Relaxed surfaces of MgZr4N5 (I4/m)

Miller indices refer to the conventional cell with roughly a = 7.2 Å, c = 4.5 Å. A slab's termination, or an adsorbate's site, needn't be the most stable one. Unless it was free, the lattice is the bulk crystal's, which may come from another functional.

A (310) slab with N20Zr16 beyond the crystal's formula (6 Mg, 50 N and 40 Zr atoms), relaxed in PBEsol:
96
Lattice="9.0145 0 0 2.2536 11.3101 0 0 0 24.1046" pbc="T T F"
N 9.007 9.083 7.33
N 2.257 6.76 7.502
N 6.758 6.79 7.492
N 4.512 9.056 7.468
Zr 6.793 0.037 7.634
Zr 2.212 0.07 7.625
Mg 4.51 2.236 7.621
N 2.403 2.264 7.619
N 6.613 2.287 7.616
Zr 2.203 4.412 7.582
Zr 6.811 4.407 7.574
N 4.504 4.582 7.601
N 9.014 4.674 7.613
Zr 4.515 6.794 7.624
N 2.256 11.154 7.587
N 6.762 11.261 7.575
Zr 9.005 6.854 7.654
Zr 2.224 9.034 7.67
Zr 6.79 9.081 7.667
N 2.25 0.003 9.735
N 6.764 0.057 9.739
N 2.254 4.518 9.705
N 6.76 4.533 9.698
N 9.015 6.73 9.742
N 4.507 6.786 9.719
N 2.345 9.046 9.742
N 6.668 9.065 9.746
Zr 4.543 0.001 9.812
Zr 8.983 0.037 9.762
Zr 2.221 2.259 9.823
Zr 6.791 2.281 9.816
Zr 9.014 4.43 9.792
Zr 4.507 4.467 9.824
Zr 2.227 6.811 9.807
Zr 6.788 6.827 9.8
Mg 4.5 9.076 9.784
N 4.506 2.243 9.86
N 9.014 2.237 9.921
Zr 9.015 6.853 11.944
N 9.013 -0.001 12.017
N 2.251 6.759 12.043
Zr 4.505 6.811 11.99
N 6.766 6.757 12.043
N 4.504 9.034 12.002
Zr 2.228 9.097 12.037
Zr 6.789 9.079 12.007
N 4.511 0.014 12.102
Zr 4.509 2.237 12.115
N 2.249 2.291 12.062
N 6.764 2.289 12.062
Mg 2.229 4.519 12.053
N 4.507 4.524 12.052
Mg 6.785 4.529 12.051
N 9.015 4.524 12.052
N 9.016 9.049 12.088
Zr 4.479 11.279 12.097
Zr 9.04 11.261 12.068
Zr 9.014 2.196 12.16
N 4.508 6.805 14.244
N 9.015 6.811 14.184
Zr 2.227 2.221 14.304
Zr 6.788 2.237 14.298
Zr 4.507 4.581 14.281
Zr 9.015 4.618 14.312
Zr 2.223 6.767 14.288
Zr 6.793 6.789 14.282
Zr 4.471 9.047 14.293
Zr 9.046 9.012 14.343
Mg 6.768 11.282 14.321
N 6.67 0.002 14.362
N 4.507 2.262 14.386
N 9.014 2.319 14.363
N 2.254 4.515 14.407
N 6.76 4.53 14.399
N 2.251 8.991 14.366
N 6.765 9.045 14.37
N 4.6 11.294 14.358
Zr 6.791 0.014 16.435
Zr 4.478 11.277 16.437
Zr 9.024 2.194 16.451
Zr 4.499 2.254 16.481
N 9.016 4.374 16.491
N 4.511 4.466 16.504
Zr 2.204 4.641 16.531
Zr 6.812 4.636 16.523
N 2.402 6.761 16.488
Mg 4.504 6.812 16.483
N 6.611 6.784 16.485
Zr 2.221 9.011 16.47
Zr 6.803 8.978 16.48
N 4.507 9.097 16.53
N 9.012 9.204 16.517
N 2.256 2.258 16.613
N 6.758 2.288 16.603
N 6.756 11.302 16.636
N 2.261 11.276 16.775

A (310) slab with N30Zr24 beyond the crystal's formula (4 Mg, 50 N and 40 Zr atoms), relaxed in PBEsol:
94
Lattice="9.0145 0 0 2.2536 11.3101 0 0 0 24.1046" pbc="T T F"
N 9.012 9.037 7.302
Zr 2.245 4.321 7.549
Zr 6.77 4.33 7.542
N 2.259 6.792 7.498
N 6.757 6.791 7.491
N 4.513 9.054 7.454
Zr 2.264 0.134 7.613
Zr 6.752 0.139 7.62
N 4.504 4.677 7.612
N 9.019 4.673 7.595
Zr 4.51 6.818 7.601
Zr 9.014 6.824 7.622
Zr 2.205 9.069 7.647
N 2.248 11.155 7.599
N 6.767 11.162 7.62
N 2.257 2.259 7.68
N 6.757 2.275 7.674
Zr 6.81 9.068 7.66
N 2.254 0.016 9.731
N 6.761 0.08 9.73
N 2.254 4.515 9.68
N 6.761 4.529 9.675
N 9.017 6.712 9.725
N 4.507 6.784 9.707
N 2.338 9.048 9.732
N 6.677 9.055 9.744
Zr 4.541 0.043 9.784
Zr 8.982 0.053 9.75
Zr 2.248 2.263 9.809
Zr 6.766 2.292 9.806
Zr 4.507 4.434 9.758
Zr 9.015 4.419 9.765
Zr 2.22 6.809 9.775
Zr 6.796 6.805 9.777
Mg 4.503 9.089 9.757
N 9.015 2.241 9.963
N 4.506 2.251 9.968
Zr 9.019 6.846 11.931
Mg 2.241 4.519 12.049
N 2.257 6.765 12.012
Zr 4.504 6.807 11.951
N 6.759 6.762 12.015
N 4.507 9.036 12.008
Zr 2.229 9.1 12.032
Zr 6.79 9.081 12.005
N 2.253 11.307 12.011
N 4.508 0.013 12.096
N 2.256 2.286 12.089
N 6.758 2.283 12.092
N 4.507 4.524 12.052
Mg 6.773 4.529 12.056
N 9.015 4.524 12.052
N 9.015 9.051 12.094
Zr 4.478 11.278 12.1
Zr 9.039 11.258 12.073
Zr 4.511 2.241 12.154
Zr 9.011 2.202 12.174
N 4.509 6.797 14.136
N 9.014 6.807 14.142
Zr 2.219 2.243 14.327
Zr 6.795 2.239 14.329
Zr 4.508 4.614 14.347
Zr 9.014 4.629 14.339
Zr 2.249 6.756 14.299
Zr 6.766 6.785 14.296
Zr 4.474 9.005 14.321
Mg 6.765 11.269 14.348
N 6.677 0 14.373
N 4.508 2.264 14.398
N 9.012 2.336 14.38
N 2.254 4.519 14.429
N 6.76 4.533 14.425
N 2.254 8.968 14.374
N 6.76 9.032 14.373
Zr 9.047 8.995 14.355
N 4.592 11.304 14.361
N 2.258 6.773 16.43
N 6.757 6.789 16.424
Zr 4.458 11.29 16.445
Zr 4.505 2.231 16.504
Zr 9.015 2.224 16.482
N 4.511 4.371 16.492
N 9.01 4.375 16.509
Zr 2.263 8.91 16.485
Zr 6.751 8.914 16.492
N 4.502 9.196 16.485
N 9.02 9.204 16.505
Zr 9.064 11.289 16.458
N 2.258 2.258 16.613
N 6.756 2.256 16.606
Zr 2.245 4.718 16.563
Zr 6.769 4.727 16.555
N 6.756 11.305 16.65
N 0.003 0.011 16.802

A (310) slab with N20Zr16 beyond the crystal's formula (1 Mg, 25 N and 20 Zr atoms), relaxed in PBEsol:
46
Lattice="4.5073 0 0 2.2536 11.3101 0 0 0 24.1046" pbc="T T F"
N 4.507 9.059 7.282
Zr 2.254 4.327 7.541
N 2.254 6.813 7.538
Zr 2.254 0.092 7.601
N 4.507 4.695 7.602
Zr 4.507 6.858 7.639
N 2.254 11.163 7.613
N 2.254 2.273 7.673
Zr 2.254 9.069 7.652
N 2.254 0.084 9.691
N 2.254 4.521 9.673
N 4.507 6.701 9.733
N 2.254 9.048 9.746
Zr 4.507 0.005 9.752
Zr 2.254 2.265 9.785
Zr 4.507 4.426 9.756
Zr 2.254 6.853 9.781
N 4.507 2.245 9.968
Zr 4.507 6.854 11.943
N 2.254 6.787 12.011
Zr 2.254 9.109 11.97
N 2.254 11.304 11.973
N 2.254 2.261 12.093
Mg 2.254 4.524 12.052
N 4.507 4.524 12.052
N 4.507 9.054 12.131
Zr 4.507 11.25 12.135
Zr 4.507 2.194 12.162
N 4.507 6.803 14.136
Zr 2.254 2.195 14.324
Zr 4.507 4.622 14.348
Zr 2.254 6.783 14.319
N 2.254 0 14.359
N 4.507 2.347 14.371
N 2.254 4.527 14.431
N 2.254 8.964 14.413
Zr 4.507 9.043 14.353
N 2.254 6.775 16.431
Zr 4.507 2.19 16.466
N 4.507 4.353 16.503
Zr 2.254 8.956 16.504
N 4.507 9.195 16.492
Zr 4.507 11.289 16.453
N 2.254 2.235 16.566
Zr 2.254 4.722 16.563
N 2.254 11.299 16.823

A (310) slab with MgN5Zr2 beyond the crystal's formula (10 Mg, 50 N and 38 Zr atoms), relaxed in PBEsol:
98
Lattice="9.0145 0 0 2.2536 11.3101 0 0 0 24.1046" pbc="T T F"
N 6.766 6.798 7.491
N 4.515 9.022 7.518
N 9.009 9.066 7.52
N 6.775 11.222 7.517
N 11.252 11.27 7.534
Zr 2.268 0.015 7.639
Zr 6.747 0.081 7.645
N 2.261 2.053 7.641
N 6.751 2.257 7.56
Mg 4.395 2.38 7.554
Mg 9.129 2.366 7.552
Zr 6.76 4.45 7.598
N 4.652 4.604 7.624
N 8.871 4.602 7.618
Zr 4.442 6.714 7.628
Zr 9.076 6.704 7.628
N 2.25 6.967 7.572
Zr 6.773 9.022 7.653
Zr 2.238 9.083 7.669
Zr 2.255 2.342 9.737
N 4.504 6.791 9.729
N 9.017 6.794 9.727
N 6.765 9.039 9.749
Zr 4.503 0.033 9.807
Zr 9.018 0.064 9.814
N 4.501 2.249 9.791
Zr 6.758 2.292 9.824
N 9.019 2.256 9.787
Zr 4.439 4.478 9.802
N 6.759 4.53 9.768
Zr 9.081 4.479 9.804
Zr 2.251 6.694 9.81
Zr 6.763 6.764 9.805
Mg 4.494 9.042 9.794
Mg 9.026 9.048 9.795
N 2.248 9.069 9.755
N 4.508 11.291 9.783
N 9.013 11.303 9.77
N 2.254 4.529 9.915
N 2.254 2.274 12.037
N 6.761 2.284 12.047
Mg 6.757 4.533 12.023
Zr 4.511 6.782 12.003
Zr 9.011 6.77 11.998
N 4.508 9.028 11.982
N 9.014 9.03 11.995
Zr 9.012 11.285 12.025
N 4.507 0.02 12.123
N 9.015 0.018 12.109
Zr 4.503 2.266 12.101
Zr 9.018 2.278 12.106
Mg 2.257 4.515 12.082
N 4.507 4.524 12.052
N 9.015 4.524 12.052
N 2.254 6.764 12.057
N 6.761 6.774 12.067
Zr 2.256 9.073 12.079
Zr 6.758 9.076 12.05
Zr 4.511 11.282 12.055
N 6.76 4.519 14.19
Mg 4.52 0.006 14.311
Mg 9.003 0 14.309
Zr 2.252 2.284 14.3
Zr 6.763 2.354 14.295
N 2.255 4.518 14.337
Zr 4.575 4.57 14.302
Zr 8.948 4.569 14.3
Zr 2.256 6.756 14.281
N 4.513 6.799 14.314
N 9.01 6.792 14.317
Zr 4.512 9.016 14.298
Zr 9.011 8.984 14.291
N 2.255 9.055 14.335
N 6.76 9.067 14.322
N 2.249 0.009 14.356
N 4.511 2.257 14.376
N 9.012 2.254 14.378
Zr 6.76 6.707 14.367
N 9.02 11.289 14.35
Zr 9.03 11.276 16.436
Zr 2.241 0.026 16.452
N 6.765 2.082 16.532
Zr 4.573 2.334 16.477
Zr 8.954 2.344 16.477
N 4.363 4.444 16.481
N 9.159 4.446 16.486
Zr 2.255 4.598 16.507
N 2.264 6.791 16.544
N 6.754 6.995 16.464
Zr 2.268 8.967 16.46
Zr 6.747 9.033 16.466
N 4.5 0.026 16.587
N 2.249 2.25 16.614
Mg 4.619 6.668 16.55
Mg 8.9 6.682 16.553
N 4.493 9.136 16.587
N 9.031 9.089 16.571
N 2.259 11.293 16.584

A (310) slab with N10Zr8 beyond the crystal's formula (8 Mg, 50 N and 40 Zr atoms), relaxed in PBEsol:
98
Lattice="9.0145 0 0 2.2536 11.3101 0 0 0 24.1046" pbc="T T F"
N 2.255 6.759 7.447
N 6.76 6.784 7.446
N 4.51 9.069 7.512
N 9.012 9.095 7.511
N 6.76 11.276 7.529
Zr 2.207 0.09 7.63
Zr 6.81 0.081 7.63
Mg 4.508 2.239 7.601
N 2.4 2.268 7.612
N 6.615 2.277 7.614
Zr 2.208 4.418 7.574
Zr 6.805 4.414 7.573
N 4.508 4.566 7.59
N 9.012 4.66 7.612
Zr 4.514 6.778 7.613
Zr 9.008 6.825 7.614
Zr 6.752 9.088 7.646
N 2.256 11.172 7.56
Zr 2.263 9.037 7.659
N 2.25 4.514 9.71
N 6.764 4.518 9.706
N 4.508 6.805 9.721
N 9.013 6.815 9.717
N 6.757 9.065 9.745
Zr 4.507 0.036 9.802
Zr 9.016 0.069 9.785
Zr 2.227 2.278 9.81
Zr 6.787 2.277 9.811
Zr 9.014 4.444 9.787
Zr 4.508 4.467 9.816
Zr 2.257 6.771 9.783
Zr 6.757 6.79 9.776
N 2.258 9.055 9.752
Mg 4.503 9.071 9.787
Mg 9.02 9.078 9.786
N 4.506 11.303 9.759
N 9.017 11.302 9.759
N 4.507 2.249 9.857
N 9.015 2.252 9.919
N 2.252 6.74 12.046
N 6.762 6.739 12.045
Zr 4.509 6.793 11.982
Zr 9.013 6.791 11.954
N 4.507 9.03 11.977
N 9.015 9.033 11.983
Zr 2.253 9.066 12.044
Zr 6.762 9.069 12.036
N 4.508 0.018 12.127
N 9.014 0.016 12.122
N 2.253 2.309 12.059
Zr 4.505 2.255 12.123
N 6.762 2.308 12.059
Mg 2.245 4.522 12.054
N 4.507 4.524 12.052
Mg 6.77 4.526 12.051
N 9.015 4.524 12.052
Zr 4.506 11.289 12.069
Zr 9.016 11.292 12.061
Zr 9.016 2.257 12.15
N 4.508 6.799 14.248
N 9.014 6.796 14.186
Zr 2.257 2.258 14.328
Zr 6.757 2.277 14.321
Zr 4.507 4.581 14.289
Zr 9.015 4.605 14.317
Zr 2.227 6.771 14.294
Zr 6.787 6.77 14.295
Zr 4.507 9.012 14.302
Zr 9.014 8.979 14.319
N 2.251 9.056 14.346
N 6.763 9.056 14.345
Mg 2.249 11.28 14.319
Mg 6.765 11.287 14.317
N 4.506 2.243 14.384
N 9.016 2.233 14.388
N 2.25 4.53 14.399
N 6.764 4.535 14.395
N 4.511 11.293 14.359
N 9.01 11.304 14.353
Zr 6.751 0.011 16.446
Zr 9.021 2.223 16.49
Zr 4.501 2.27 16.491
N 9.017 4.388 16.492
N 4.506 4.482 16.515
Zr 2.21 4.634 16.532
Zr 6.806 4.63 16.531
N 2.4 6.771 16.49
Mg 4.507 6.809 16.504
N 6.614 6.78 16.493
Zr 2.205 8.967 16.474
Zr 6.807 8.959 16.474
N 9.012 9.186 16.545
Zr 4.516 11.27 16.459
N 4.508 9.083 16.576
N 2.256 11.263 16.593
N 6.758 11.289 16.593
N 2.255 2.264 16.658
N 6.76 2.289 16.657

A (310) slab with N10Zr6 beyond the crystal's formula (8 Mg, 50 N and 38 Zr atoms), relaxed in PBEsol:
96
Lattice="9.0145 0 0 2.2536 11.3101 0 0 0 24.1046" pbc="T T F"
N 6.741 6.821 7.497
N 4.518 9.008 7.509
N 9.007 9.071 7.517
Zr 2.221 0.049 7.602
Zr 6.779 0.108 7.638
N 6.581 2.252 7.619
Mg 4.456 2.366 7.554
Zr 6.784 4.39 7.55
N 4.666 4.615 7.642
Zr 4.457 6.71 7.609
Zr 9.064 6.767 7.598
N 2.257 6.942 7.562
Zr 6.757 9.047 7.639
N 2.235 11.167 7.59
N 6.799 11.188 7.558
N 2.454 2.012 7.661
N 8.823 4.747 7.654
Zr 2.251 9.061 7.663
Zr 2.236 2.337 9.641
Zr 9.083 4.449 9.687
N 6.766 4.519 9.732
N 4.509 6.781 9.726
N 9.013 6.793 9.728
N 6.76 9.039 9.743
Zr 4.496 0.043 9.798
N 6.761 0.012 9.763
Zr 9.027 0.084 9.782
Zr 6.777 2.297 9.809
Zr 4.444 4.469 9.779
Zr 2.249 6.686 9.781
Zr 6.765 6.753 9.778
Mg 4.495 9.047 9.78
N 2.252 9.06 9.763
Mg 9.025 9.061 9.783
N 4.502 11.299 9.768
N 4.501 2.251 9.854
N 9.026 2.262 9.907
N 2.252 4.521 9.886
Mg 6.78 4.541 12.041
Zr 4.511 6.778 11.993
N 6.757 6.784 12.035
Zr 9.012 6.764 11.966
N 4.508 9.031 11.991
N 9.015 9.026 12.003
Zr 4.504 11.289 12.042
Zr 9.014 11.29 12.041
N 4.506 0.017 12.114
N 9.014 0.022 12.102
N 2.258 2.264 12.07
Zr 4.504 2.27 12.112
N 6.758 2.28 12.053
Zr 9.017 2.284 12.139
Mg 2.235 4.507 12.064
N 4.507 4.524 12.052
N 9.015 4.524 12.052
N 2.256 6.768 12.051
Zr 2.254 9.069 12.063
Zr 6.764 9.069 12.063
N 6.762 4.527 14.219
N 9.003 6.786 14.198
Mg 4.52 0.001 14.324
Zr 2.249 2.295 14.326
Zr 6.765 2.362 14.324
Zr 4.571 4.579 14.326
Zr 2.238 6.751 14.295
N 4.514 6.797 14.251
N 2.254 9.037 14.342
Zr 4.519 9.005 14.306
Zr 9.002 8.964 14.322
N 6.766 9.059 14.337
N 9.016 11.298 14.341
Mg 11.257 11.297 14.321
N 2.255 0.009 14.362
N 4.505 2.267 14.379
N 9.016 2.255 14.376
N 2.248 4.529 14.372
Zr 8.946 4.599 14.418
Zr 6.779 6.711 14.464
N 6.56 7.036 16.444
Zr 9.017 11.298 16.441
Zr 2.257 0.001 16.466
N 6.758 2.106 16.542
Zr 4.557 2.338 16.495
Zr 8.965 2.281 16.506
N 9.206 4.302 16.451
N 4.348 4.433 16.463
N 2.434 6.796 16.486
Zr 2.235 8.94 16.466
Zr 6.794 8.999 16.502
N 4.469 9.17 16.547
N 9.033 9.191 16.515
N 4.496 0.04 16.596
N 2.273 2.227 16.607
Zr 2.231 4.658 16.554
Mg 4.558 6.682 16.551
N 2.261 11.287 16.588

A (310) slab (5 Mg, 25 N and 20 Zr atoms), relaxed in PBEsol:
50
Lattice="4.5073 0 0 2.2536 11.3101 0 0 0 24.1046" pbc="T T F"
N 2.254 6.774 7.442
N 4.508 0.007 7.502
N 4.507 4.532 7.534
N 4.507 9.079 7.517
Zr 2.254 0.012 7.638
N 2.254 2.273 7.578
Mg 4.507 2.253 7.564
Zr 2.254 4.512 7.599
Zr 4.507 6.816 7.626
Zr 2.254 9.054 7.659
N 4.507 6.824 9.737
Zr 4.507 0.029 9.799
N 4.507 2.249 9.813
Zr 2.254 2.293 9.813
N 2.254 4.527 9.764
Zr 4.507 4.481 9.818
Zr 2.253 6.788 9.786
N 2.254 9.064 9.765
Mg 4.507 9.064 9.806
N 4.507 11.294 9.772
N 2.254 2.304 12.046
Zr 4.508 6.787 11.996
N 4.507 9.03 11.986
Zr 2.254 9.074 12.037
N 4.507 0.018 12.119
Zr 4.507 2.261 12.108
Mg 2.254 4.524 12.052
N 4.507 4.524 12.052
N 2.253 6.745 12.059
Zr 4.507 11.284 12.068
Zr 2.254 2.26 14.318
N 2.253 4.521 14.341
Zr 4.507 4.567 14.287
Zr 2.253 6.755 14.292
N 4.507 6.799 14.291
Zr 4.507 9.019 14.306
N 2.254 9.064 14.333
Mg 2.254 11.295 14.299
N 4.507 11.294 14.339
N 4.507 2.224 14.368
Zr 4.507 11.304 16.446
Zr 4.507 2.232 16.478
Zr 2.253 4.536 16.506
N 2.253 6.775 16.526
Mg 4.507 6.795 16.54
Zr 2.254 9.036 16.467
N 4.507 4.516 16.571
N 4.507 9.042 16.603
N 2.254 11.279 16.587
N 2.254 2.274 16.663

A (310) slab with N10Zr8 beyond the crystal's formula (3 Mg, 25 N and 20 Zr atoms), relaxed in PBEsol:
48
Lattice="4.5073 0 0 2.2536 11.3101 0 0 0 24.1046" pbc="T T F"
N 2.254 6.786 7.447
Zr 2.254 4.322 7.548
N 4.507 9.049 7.492
Zr 2.254 0.167 7.621
N 4.507 4.664 7.599
Zr 4.507 6.789 7.591
Zr 2.254 9.072 7.637
N 2.253 11.16 7.588
N 2.254 2.265 7.679
N 2.253 0.005 9.744
N 2.254 4.511 9.677
N 4.507 6.796 9.702
N 2.254 9.056 9.73
Zr 4.507 0.082 9.78
Zr 2.254 2.278 9.821
Zr 4.507 4.424 9.76
Zr 2.254 6.767 9.767
Mg 4.507 9.084 9.765
N 4.507 2.253 9.962
Zr 4.507 6.794 11.938
N 2.254 6.737 12.017
N 4.507 9.029 11.977
Zr 2.254 9.069 12.037
N 4.507 0.019 12.127
N 2.254 2.311 12.088
Mg 2.254 4.524 12.052
N 4.507 4.524 12.052
Zr 4.507 11.289 12.067
Zr 4.507 2.255 12.167
N 4.507 6.795 14.143
Zr 2.254 2.281 14.338
Zr 4.507 4.624 14.345
Zr 2.254 6.77 14.284
Zr 4.507 8.966 14.325
Mg 2.254 11.274 14.34
N 4.507 2.252 14.403
N 2.253 4.537 14.427
N 2.254 9.043 14.361
N 4.507 11.303 14.375
N 2.254 6.783 16.426
Zr 4.507 2.259 16.514
N 4.507 4.384 16.506
Zr 2.254 8.881 16.484
N 4.508 9.198 16.517
Zr 4.507 11.286 16.468
N 0 -0.001 16.612
Zr 2.254 4.726 16.557
N 2.254 2.262 16.658
